Relaxed structures: P63/mmc Mg(0001) on P42/m La2Pd2O5(110)

6 cells of Mg(0001) on 1 of La2Pd2O5(110), with [1-100] along [001]; the film is strained by +3.1% and +0.2% in the plane and −0.8% along its normal. The learned potential PET-MAD placed the film on the substrate, for up to three pairs of terminations. DFT then relaxed up to 6 Å on each side of the interface, with the rest of the substrate held and the rest of the film rigid, and the same atoms of each slab alone.

The interface (La20Mg30O50Pd20), relaxed in r2SCAN+rVV10:
120
Lattice="5.6108 0 0 0 9.4439 0 0 0 48" pbc="T T F"
O 1.453 3.623 6.521
O 4.158 3.625 6.522
La 5.61 8.304 6.676
Pd 2.804 5.053 6.915
O 1.409 6.567 7.3
O 4.201 6.567 7.296
La 2.806 1.966 7.55
Pd 0 3.375 7.852
O 1.38 9.398 8.049
O 4.235 9.397 8.058
Pd 5.609 6.077 8.7
La 2.805 7.661 9.011
O 1.378 2.851 9.303
O 4.235 2.854 9.302
Pd 2.804 4.278 9.682
La 0.001 0.751 9.972
O 1.435 5.715 10.12
O 4.174 5.717 10.12
O 1.434 8.496 11.091
O 4.178 8.498 11.092
La -0.001 3.983 11.239
Pd 2.805 0.453 11.618
O 1.36 1.863 12.002
O 4.251 1.863 12.002
La 2.805 6.471 12.228
Pd 0 8.094 12.515
O 1.403 4.722 12.968
O 4.208 4.722 12.968
Pd 0 1.349 13.421
La 2.805 2.973 13.708
O 1.36 7.581 13.934
O 4.251 7.581 13.934
Pd 2.805 8.991 14.317
La 0 5.462 14.716
O 1.445 0.966 14.831
O 4.165 0.966 14.831
O 1.445 3.756 15.827
O 4.165 3.756 15.827
La 0 8.704 15.941
Pd 2.805 5.175 16.34
O 1.36 6.585 16.724
O 4.251 6.585 16.724
La 2.805 1.748 16.95
Pd 0 3.372 17.237
O 1.403 0 17.69
O 4.208 0 17.69
Pd 0 6.072 18.143
La 2.805 7.695 18.43
O 1.36 2.859 18.656
O 4.251 2.859 18.656
Pd 2.805 4.269 19.039
La 0 0.74 19.438
O 1.445 5.688 19.553
O 4.165 5.688 19.553
O 1.445 8.478 20.549
O 4.165 8.478 20.549
La 0 3.982 20.663
Pd 2.805 0.453 21.062
O 1.36 1.863 21.446
O 4.251 1.863 21.446
La 2.805 6.471 21.672
Pd 0 8.094 21.959
O 1.403 4.722 22.412
O 4.208 4.722 22.412
Pd 0 1.349 22.865
La 2.805 2.973 23.152
O 1.36 7.581 23.378
O 4.251 7.581 23.378
Pd 2.805 8.991 23.761
La 5.61 5.462 24.172
O 1.435 0.947 24.279
O 4.181 0.944 24.288
O 1.497 3.743 25.243
O 4.191 3.758 25.238
La 5.596 8.659 25.411
Pd 2.83 5.182 25.758
O 4.194 6.659 26.058
O 1.371 6.524 26.181
La 2.838 1.756 26.359
Pd 0.048 3.331 26.597
O 1.414 9.438 27.206
O 4.248 9.423 27.301
Pd 0.06 6.086 27.736
La 2.81 7.613 27.785
O 4.305 2.728 27.975
O 1.392 2.755 27.973
La 0.088 1.021 28.759
Mg 4.114 4.322 28.995
O 4.248 6.288 29.388
Pd 1.437 4.326 29.507
O 1.856 7.849 30.228
Mg 0.298 6.679 30.345
Mg 2.921 6.199 30.903
Mg 2.911 2.876 31.352
Mg 2.4 9.228 31.436
Mg 0.151 3.835 31.619
Mg 4.598 9.301 33.609
Mg 4.608 6.114 33.683
Mg 1.687 1.491 33.835
Mg 1.837 4.61 33.92
Mg 1.772 7.678 33.932
Mg 4.492 2.972 34.056
Mg 3.565 1.445 36.443
Mg 0.759 3.019 36.443
Mg 3.565 4.593 36.443
Mg 0.759 6.167 36.443
Mg 3.565 7.741 36.443
Mg 0.759 9.315 36.443
Mg 1.728 1.441 39.019
Mg 4.533 3.015 39.019
Mg 1.728 4.589 39.019
Mg 4.533 6.163 39.019
Mg 1.728 7.737 39.019
Mg 4.533 9.311 39.019
Mg 3.566 1.445 41.613
Mg 0.761 3.019 41.613
Mg 3.566 4.593 41.613
Mg 0.761 6.167 41.613
Mg 3.566 7.741 41.613
Mg 0.761 9.315 41.613

The strained slab of P63/mmc Mg(0001) alone (Mg30), relaxed in r2SCAN+rVV10:
30
Lattice="5.6108 0 0 0 9.4439 0 0 0 24" pbc="T T F"
Mg 3.658 1.401 6.833
Mg 0.853 2.976 6.835
Mg 3.659 4.551 6.837
Mg 0.853 6.124 6.833
Mg 3.659 7.698 6.833
Mg 0.854 9.272 6.833
Mg 1.827 1.402 9.428
Mg 4.63 2.975 9.427
Mg 1.825 4.551 9.426
Mg 4.633 6.126 9.428
Mg 1.829 7.699 9.426
Mg 4.634 9.273 9.425
Mg 3.655 1.4 11.998
Mg 0.849 2.974 11.998
Mg 3.655 4.548 11.998
Mg 0.849 6.122 11.998
Mg 3.655 7.696 11.998
Mg 0.849 9.27 11.998
Mg 1.818 1.396 14.573
Mg 4.623 2.97 14.573
Mg 1.818 4.544 14.573
Mg 4.623 6.118 14.573
Mg 1.818 7.692 14.573
Mg 4.623 9.266 14.573
Mg 3.656 1.4 17.167
Mg 0.851 2.974 17.167
Mg 3.656 4.548 17.167
Mg 0.851 6.122 17.167
Mg 3.656 7.696 17.167
Mg 0.851 9.27 17.167
